Relaxed crystal structures

RbCdF3 (Pm-3m), relaxed in r2SCAN:
{"group": "Pm-3m", "cell": {"a": 4.415}, "sites": [["Rb", "1a", 0, 0, 0], ["Cd", "1b", 0.5, 0.5, 0.5], ["F", "3c", 0, 0.5, 0.5]]}

TlCdF3 (Pm-3m), relaxed in r2SCAN:
{"group": "Pm-3m", "cell": {"a": 4.409}, "sites": [["Tl", "1a", 0, 0, 0], ["Cd", "1b", 0.5, 0.5, 0.5], ["F", "3c", 0, 0.5, 0.5]]}

TlCaF3 (Pm-3m), relaxed in r2SCAN:
{"group": "Pm-3m", "cell": {"a": 4.443}, "sites": [["Tl", "1a", 0, 0, 0], ["Ca", "1b", 0.5, 0.5, 0.5], ["F", "3c", 0, 0.5, 0.5]]}

CsZnF3 (Pm-3m), relaxed in r2SCAN:
{"group": "Pm-3m", "cell": {"a": 4.217}, "sites": [["Cs", "1a", 0, 0, 0], ["Zn", "1b", 0.5, 0.5, 0.5], ["F", "3c", 0, 0.5, 0.5]]}
